Relaxed structures: Pm-3m TiRu(100) on P-4m2 AlInAs2(100) [zincblende (110)]

8 cells of TiRu(100) on 3 of AlInAs2(100), with [010] along [001]; the film is strained by +1.4% and −3.7% in the plane and +0.6% along its normal. The learned potential PET-MAD placed the film on the substrate, for up to three pairs of terminations. DFT then relaxed up to 6 Å on each side of the interface, with the rest of the substrate held and the rest of the film rigid, and the same atoms of each slab alone.

The interface (18 Al, 36 As, 18 In, 32 Ru and 32 Ti atoms), relaxed in r2SCAN+rVV10:
136
Lattice="0 5.8982 0 -12.4194 0 0 0 0 50.4" pbc="T T F"
As -10.351 4.077 7.559
As -6.212 4.077 7.559
As -2.072 4.077 7.559
In -8.281 5.458 8.214
In -4.142 5.458 8.214
In -0.002 5.458 8.214
Al -10.348 2.947 9.741
Al -6.208 2.947 9.741
Al -2.068 2.947 9.741
As -8.278 1.599 9.805
As -4.139 1.599 9.805
As 0.001 1.599 9.805
As -10.346 4.267 11.863
As -6.206 4.267 11.863
As -2.066 4.267 11.863
In -12.415 5.884 11.901
In -8.275 5.884 11.901
In -4.136 5.884 11.901
As -8.28 1.601 13.946
As -4.14 1.601 13.946
As 0 1.601 13.946
Al -10.35 2.949 13.946
Al -6.21 2.949 13.946
Al -2.07 2.949 13.946
In -8.28 0 16.016
In -4.14 0 16.016
In 0 0 16.016
As -10.35 4.297 16.016
As -6.21 4.297 16.016
As -2.07 4.297 16.016
As -8.28 1.601 18.086
As -4.14 1.601 18.086
As 0 1.601 18.086
Al -10.35 2.949 18.086
Al -6.21 2.949 18.086
Al -2.07 2.949 18.086
In -8.28 0 20.156
In -4.14 0 20.156
In 0 0 20.156
As -10.35 4.297 20.156
As -6.21 4.297 20.156
As -2.07 4.297 20.156
As -8.28 1.601 22.226
As -4.14 1.601 22.226
As 0 1.601 22.226
Al -10.35 2.949 22.226
Al -6.21 2.949 22.226
Al -2.07 2.949 22.226
In -8.28 0 24.296
In -4.14 0 24.296
In 0 0 24.296
As -10.35 4.297 24.296
As -6.21 4.297 24.296
As -2.07 4.297 24.296
As -12.398 1.672 26.314
As -8.307 1.673 26.312
Al -6.196 2.902 26.34
Al -2.09 2.901 26.339
As -4.143 1.516 26.43
Al -10.353 3.039 26.399
In -8.158 0.02 28.277
In -0.13 0.02 28.279
As -6.264 4.121 28.448
As -2.026 4.123 28.445
As -10.354 4.463 28.409
In -4.146 5.687 28.459
As -7.445 0.918 30.734
As -0.856 0.918 30.735
As -4.15 0.94 30.818
Al -10.359 3.797 30.811
Al -7.173 3.784 30.768
Al -1.127 3.784 30.768
Ru -5.703 2.29 32.229
Ru -2.598 2.291 32.228
Ru -11.968 2.363 32.249
Ru -8.752 2.362 32.249
Ru -11.979 5.295 32.246
Ru -8.74 5.295 32.247
Ru -5.71 5.375 32.219
Ru -2.59 5.375 32.218
Ti -10.36 0.882 33.634
Ti -4.15 3.829 33.621
Ti -7.229 0.873 33.689
Ti -4.15 0.872 33.71
Ti -1.072 0.873 33.688
Ti -10.36 3.835 33.694
Ti -7.282 3.831 33.681
Ti -1.018 3.832 33.681
Ru -11.907 2.353 35.278
Ru -8.813 2.353 35.278
Ru -5.699 2.357 35.269
Ru -2.602 2.357 35.269
Ru -11.907 5.304 35.278
Ru -8.814 5.303 35.279
Ru -5.698 5.294 35.27
Ru -2.603 5.295 35.27
Ti -10.36 0.877 36.762
Ti -7.256 0.877 36.769
Ti -4.151 0.876 36.775
Ti -1.045 0.877 36.769
Ti -10.36 3.825 36.772
Ti -7.254 3.825 36.771
Ti -4.151 3.823 36.761
Ti -1.047 3.825 36.771
Ru -11.913 2.35 38.328
Ru -8.808 2.35 38.328
Ru -5.703 2.35 38.328
Ru -2.598 2.35 38.328
Ru -11.913 5.299 38.328
Ru -8.808 5.299 38.328
Ru -5.703 5.299 38.328
Ru -2.598 5.299 38.328
Ti -10.361 0.876 39.851
Ti -7.256 0.876 39.851
Ti -4.151 0.876 39.851
Ti -1.046 0.876 39.851
Ti -10.361 3.825 39.851
Ti -7.256 3.825 39.851
Ti -4.151 3.825 39.851
Ti -1.046 3.825 39.851
Ru -11.913 2.348 41.434
Ru -8.808 2.348 41.434
Ru -5.703 2.348 41.434
Ru -2.599 2.348 41.434
Ru -11.913 5.297 41.434
Ru -8.808 5.297 41.434
Ru -5.703 5.297 41.434
Ru -2.599 5.297 41.434
Ti -10.359 0.881 42.88
Ti -7.254 0.881 42.88
Ti -4.149 0.881 42.88
Ti -1.044 0.881 42.88
Ti -10.359 3.83 42.88
Ti -7.254 3.83 42.88
Ti -4.149 3.83 42.88
Ti -1.044 3.83 42.88

The strained slab of Pm-3m TiRu(100) alone (32 Ru and 32 Ti atoms), relaxed in r2SCAN+rVV10:
64
Lattice="0 5.8982 0 -12.4194 0 0 0 0 24" pbc="T T F"
Ru -11.916 2.352 6.73
Ru -8.811 2.352 6.73
Ru -5.706 2.352 6.73
Ru -2.601 2.352 6.73
Ru -11.916 5.301 6.73
Ru -8.811 5.301 6.73
Ru -5.706 5.301 6.73
Ru -2.601 5.301 6.73
Ti -10.363 0.878 8.021
Ti -7.259 0.878 8.021
Ti -4.154 0.878 8.021
Ti -1.049 0.878 8.021
Ti -10.363 3.827 8.021
Ti -7.259 3.827 8.021
Ti -4.154 3.827 8.021
Ti -1.049 3.827 8.021
Ru -11.916 2.352 9.652
Ru -8.811 2.352 9.652
Ru -5.706 2.352 9.652
Ru -2.601 2.352 9.652
Ru -11.916 5.301 9.652
Ru -8.811 5.301 9.652
Ru -5.706 5.301 9.652
Ru -2.601 5.301 9.652
Ti -10.363 0.878 11.124
Ti -7.258 0.878 11.124
Ti -4.154 0.878 11.124
Ti -1.049 0.878 11.124
Ti -10.363 3.827 11.124
Ti -7.258 3.827 11.124
Ti -4.154 3.827 11.124
Ti -1.049 3.827 11.124
Ru -11.916 2.352 12.692
Ru -8.811 2.352 12.692
Ru -5.706 2.352 12.692
Ru -2.601 2.352 12.692
Ru -11.916 5.301 12.692
Ru -8.811 5.301 12.692
Ru -5.706 5.301 12.692
Ru -2.601 5.301 12.692
Ti -10.364 0.879 14.215
Ti -7.259 0.879 14.215
Ti -4.154 0.879 14.215
Ti -1.049 0.879 14.215
Ti -10.364 3.828 14.215
Ti -7.259 3.828 14.215
Ti -4.154 3.828 14.215
Ti -1.049 3.828 14.215
Ru -11.916 2.35 15.798
Ru -8.811 2.35 15.798
Ru -5.706 2.35 15.798
Ru -2.601 2.35 15.798
Ru -11.916 5.299 15.798
Ru -8.811 5.299 15.798
Ru -5.706 5.299 15.798
Ru -2.601 5.299 15.798
Ti -10.362 0.883 17.244
Ti -7.257 0.883 17.244
Ti -4.152 0.883 17.244
Ti -1.047 0.883 17.244
Ti -10.362 3.832 17.244
Ti -7.257 3.832 17.244
Ti -4.152 3.832 17.244
Ti -1.047 3.832 17.244

The interface (18 Al, 36 As, 18 In, 32 Ru and 32 Ti atoms), relaxed in r2SCAN+rVV10:
136
Lattice="0 5.8982 0 -12.4194 0 0 0 0 50.4" pbc="T T F"
As -8.284 1.471 7.428
As -4.144 1.471 7.428
As -0.004 1.471 7.428
Al -10.353 2.555 8.171
Al -6.213 2.555 8.171
Al -2.074 2.555 8.171
In -12.418 0.035 9.659
In -8.278 0.035 9.659
In -4.138 0.035 9.659
As -10.349 4.321 9.838
As -6.209 4.321 9.838
As -2.07 4.321 9.838
As -8.28 1.577 11.825
As -4.14 1.577 11.825
As 0 1.577 11.825
Al -10.35 2.933 11.88
Al -6.21 2.933 11.88
Al -2.07 2.933 11.88
In -8.28 0 13.923
In -4.14 0 13.923
In 0 0 13.923
As -10.35 4.297 13.923
As -6.21 4.297 13.923
As -2.07 4.297 13.923
As -8.28 1.601 15.993
As -4.14 1.601 15.993
As 0 1.601 15.993
Al -10.35 2.949 15.993
Al -6.21 2.949 15.993
Al -2.07 2.949 15.993
In -8.28 0 18.063
In -4.14 0 18.063
In 0 0 18.063
As -10.35 4.297 18.063
As -6.21 4.297 18.063
As -2.07 4.297 18.063
As -8.28 1.601 20.133
As -4.14 1.601 20.133
As 0 1.601 20.133
Al -10.35 2.949 20.133
Al -6.21 2.949 20.133
Al -2.07 2.949 20.133
In -8.28 0 22.203
In -4.14 0 22.203
In 0 0 22.203
As -10.35 4.297 22.203
As -6.21 4.297 22.203
As -2.07 4.297 22.203
As -8.28 1.601 24.273
As -4.14 1.601 24.273
As 0 1.601 24.273
Al -10.35 2.949 24.273
Al -6.21 2.949 24.273
Al -2.07 2.949 24.273
As -10.315 4.358 26.312
As -6.243 4.358 26.311
In -4.098 5.801 26.259
In -0.041 5.801 26.259
In -8.279 0.113 26.42
As -2.069 4.175 26.401
As -12.402 1.468 28.315
As -4.156 1.468 28.315
Al -10.501 3.004 28.338
Al -6.058 3.004 28.337
As -8.279 1.839 28.416
Al -2.069 2.795 28.504
In -11.551 0.65 30.644
In -5.006 0.65 30.644
In -8.278 0.644 30.732
As -11.033 3.673 30.752
As -5.526 3.674 30.751
As -2.069 3.658 30.832
Ru -3.589 4.986 32.337
Ru -0.549 4.986 32.337
Ru -9.934 2.193 32.428
Ru -6.623 2.193 32.428
Ru -3.567 2.228 32.373
Ru -0.57 2.228 32.373
Ru -9.909 5.096 32.41
Ru -6.649 5.096 32.41
Ti -2.069 0.667 33.721
Ti -11.378 0.676 33.786
Ti -8.279 0.694 33.777
Ti -5.179 0.676 33.786
Ti -11.426 3.615 33.824
Ti -8.279 3.636 33.769
Ti -5.131 3.615 33.824
Ti -2.069 3.612 33.844
Ru -9.827 2.144 35.415
Ru -6.731 2.144 35.415
Ru -3.617 2.133 35.408
Ru -0.521 2.133 35.408
Ru -9.829 5.1 35.411
Ru -6.728 5.1 35.411
Ru -3.617 5.098 35.403
Ru -0.521 5.098 35.403
Ti -11.382 0.666 36.889
Ti -8.279 0.668 36.884
Ti -5.176 0.666 36.889
Ti -2.069 0.662 36.883
Ti -11.379 3.616 36.895
Ti -8.279 3.618 36.881
Ti -5.178 3.616 36.895
Ti -2.069 3.612 36.903
Ru -9.831 2.139 38.457
Ru -6.726 2.139 38.457
Ru -3.621 2.139 38.457
Ru -0.516 2.139 38.457
Ru -9.831 5.088 38.457
Ru -6.726 5.088 38.457
Ru -3.621 5.088 38.457
Ru -0.516 5.088 38.457
Ti -11.384 0.665 39.98
Ti -8.279 0.665 39.98
Ti -5.174 0.665 39.98
Ti -2.069 0.665 39.98
Ti -11.384 3.614 39.98
Ti -8.279 3.614 39.98
Ti -5.174 3.614 39.98
Ti -2.069 3.614 39.98
Ru -9.831 2.137 41.564
Ru -6.726 2.137 41.564
Ru -3.622 2.137 41.564
Ru -0.517 2.137 41.564
Ru -9.831 5.086 41.564
Ru -6.726 5.086 41.564
Ru -3.622 5.086 41.564
Ru -0.517 5.086 41.564
Ti -11.382 0.67 43.01
Ti -8.277 0.67 43.01
Ti -5.172 0.67 43.01
Ti -2.068 0.67 43.01
Ti -11.382 3.619 43.01
Ti -8.277 3.619 43.01
Ti -5.172 3.619 43.01
Ti -2.068 3.619 43.01

The interface (18 Al, 36 As, 18 In, 32 Ru and 32 Ti atoms), relaxed in r2SCAN+rVV10:
136
Lattice="0 5.8982 0 -12.4194 0 0 0 0 50.4" pbc="T T F"
As -10.351 4.077 7.484
As -6.212 4.077 7.484
As -2.072 4.077 7.484
In -8.281 5.458 8.138
In -4.142 5.458 8.138
In -0.002 5.458 8.138
As -8.278 1.599 9.73
As -4.139 1.599 9.73
As 0.001 1.599 9.73
Al -10.348 2.947 9.665
Al -6.208 2.947 9.665
Al -2.068 2.947 9.665
As -10.346 4.267 11.787
As -6.206 4.267 11.787
As -2.066 4.267 11.787
In -12.415 5.884 11.826
In -8.275 5.884 11.826
In -4.136 5.884 11.826
As -8.28 1.601 13.871
As -4.14 1.601 13.871
As 0 1.601 13.871
Al -10.35 2.949 13.871
Al -6.21 2.949 13.871
Al -2.07 2.949 13.871
In -8.28 0 15.941
In -4.14 0 15.941
In 0 0 15.941
As -10.35 4.297 15.941
As -6.21 4.297 15.941
As -2.07 4.297 15.941
As -8.28 1.601 18.011
As -4.14 1.601 18.011
As 0 1.601 18.011
Al -10.35 2.949 18.011
Al -6.21 2.949 18.011
Al -2.07 2.949 18.011
In -8.28 0 20.081
In -4.14 0 20.081
In 0 0 20.081
As -10.35 4.297 20.081
As -6.21 4.297 20.081
As -2.07 4.297 20.081
As -8.28 1.601 22.15
As -4.14 1.601 22.15
As 0 1.601 22.15
Al -10.35 2.949 22.15
Al -6.21 2.949 22.15
Al -2.07 2.949 22.15
In -8.28 0 24.22
In -4.14 0 24.22
In 0 0 24.22
As -10.35 4.297 24.22
As -6.21 4.297 24.22
As -2.07 4.297 24.22
As -4.117 1.68 26.226
As -0.024 1.68 26.226
Al -10.325 2.892 26.263
Al -6.235 2.892 26.263
Al -2.07 3.054 26.328
As -8.28 1.481 26.403
In -12.271 0.094 28.244
In -4.288 0.094 28.244
As -2.07 4.542 28.287
As -10.426 4.112 28.372
As -6.133 4.112 28.372
In -8.28 5.648 28.474
Al -2.07 3.502 30.525
Al -11.515 3.638 30.595
Al -5.044 3.638 30.594
As -11.658 0.834 30.719
As -4.901 0.834 30.718
As -8.28 0.819 30.919
Ti -9.864 5.192 32.329
Ti -6.695 5.192 32.329
Ti -9.84 2.241 32.36
Ti -6.719 2.241 32.36
Ti -3.529 2.229 32.385
Ti -0.611 2.229 32.385
Ti -3.654 5.236 32.439
Ti -0.486 5.237 32.439
Ru -11.375 0.772 33.941
Ru -8.28 0.766 33.894
Ru -5.184 0.772 33.941
Ru -11.392 3.721 33.894
Ru -8.28 3.719 33.872
Ru -5.168 3.721 33.894
Ru -2.07 3.736 33.932
Ru -2.07 0.774 33.951
Ti -9.824 2.254 35.449
Ti -6.735 2.254 35.449
Ti -9.826 5.19 35.446
Ti -6.733 5.19 35.446
Ti -3.62 2.25 35.471
Ti -0.52 2.25 35.471
Ti -3.626 5.195 35.482
Ti -0.514 5.195 35.482
Ru -11.379 0.775 36.983
Ru -8.28 0.774 36.965
Ru -5.18 0.775 36.983
Ru -2.07 0.774 36.993
Ru -11.377 3.723 36.977
Ru -8.279 3.723 36.973
Ru -5.182 3.723 36.977
Ru -2.07 3.725 36.986
Ti -9.832 2.248 38.546
Ti -6.727 2.248 38.546
Ti -3.622 2.248 38.546
Ti -0.517 2.248 38.546
Ti -9.832 5.197 38.546
Ti -6.727 5.197 38.546
Ti -3.622 5.197 38.546
Ti -0.517 5.197 38.546
Ru -11.383 0.773 40.019
Ru -8.278 0.773 40.019
Ru -5.174 0.773 40.019
Ru -2.069 0.773 40.019
Ru -11.383 3.722 40.019
Ru -8.278 3.722 40.019
Ru -5.174 3.722 40.019
Ru -2.069 3.722 40.019
Ti -9.832 2.247 41.664
Ti -6.728 2.247 41.664
Ti -3.623 2.247 41.664
Ti -0.518 2.247 41.664
Ti -9.832 5.196 41.664
Ti -6.728 5.196 41.664
Ti -3.623 5.196 41.664
Ti -0.518 5.196 41.664
Ru -11.383 0.772 42.919
Ru -8.278 0.772 42.919
Ru -5.174 0.772 42.919
Ru -2.069 0.772 42.919
Ru -11.383 3.722 42.919
Ru -8.278 3.722 42.919
Ru -5.174 3.722 42.919
Ru -2.069 3.722 42.919

The strained slab of Pm-3m TiRu(100) alone (32 Ru and 32 Ti atoms), relaxed in r2SCAN+rVV10:
64
Lattice="0 5.8982 0 -12.4194 0 0 0 0 24" pbc="T T F"
Ti -9.83 2.223 6.774
Ti -6.725 2.223 6.774
Ti -3.62 2.223 6.774
Ti -0.515 2.223 6.774
Ti -9.83 5.172 6.774
Ti -6.725 5.172 6.774
Ti -3.62 5.172 6.774
Ti -0.515 5.172 6.774
Ru -11.382 0.754 8.177
Ru -8.277 0.754 8.177
Ru -5.172 0.754 8.177
Ru -2.067 0.754 8.177
Ru -11.382 3.703 8.177
Ru -8.277 3.703 8.177
Ru -5.172 3.703 8.177
Ru -2.067 3.703 8.177
Ti -9.83 2.228 9.799
Ti -6.725 2.228 9.799
Ti -3.62 2.228 9.799
Ti -0.515 2.228 9.799
Ti -9.83 5.177 9.799
Ti -6.725 5.177 9.799
Ti -3.62 5.177 9.799
Ti -0.515 5.177 9.799
Ru -11.382 0.753 11.287
Ru -8.277 0.753 11.287
Ru -5.172 0.753 11.287
Ru -2.067 0.753 11.287
Ru -11.382 3.702 11.287
Ru -8.277 3.702 11.287
Ru -5.172 3.702 11.287
Ru -2.067 3.702 11.287
Ti -9.83 2.228 12.868
Ti -6.725 2.228 12.868
Ti -3.62 2.228 12.868
Ti -0.515 2.228 12.868
Ti -9.83 5.177 12.868
Ti -6.725 5.177 12.868
Ti -3.62 5.177 12.868
Ti -0.515 5.177 12.868
Ru -11.381 0.752 14.342
Ru -8.276 0.752 14.342
Ru -5.172 0.752 14.342
Ru -2.067 0.752 14.342
Ru -11.381 3.701 14.342
Ru -8.276 3.701 14.342
Ru -5.172 3.701 14.342
Ru -2.067 3.701 14.342
Ti -9.83 2.226 15.986
Ti -6.725 2.226 15.986
Ti -3.621 2.226 15.986
Ti -0.516 2.226 15.986
Ti -9.83 5.175 15.986
Ti -6.725 5.175 15.986
Ti -3.621 5.175 15.986
Ti -0.516 5.175 15.986
Ru -11.381 0.752 17.241
Ru -8.276 0.752 17.241
Ru -5.172 0.752 17.241
Ru -2.067 0.752 17.241
Ru -11.381 3.701 17.241
Ru -8.276 3.701 17.241
Ru -5.172 3.701 17.241
Ru -2.067 3.701 17.241
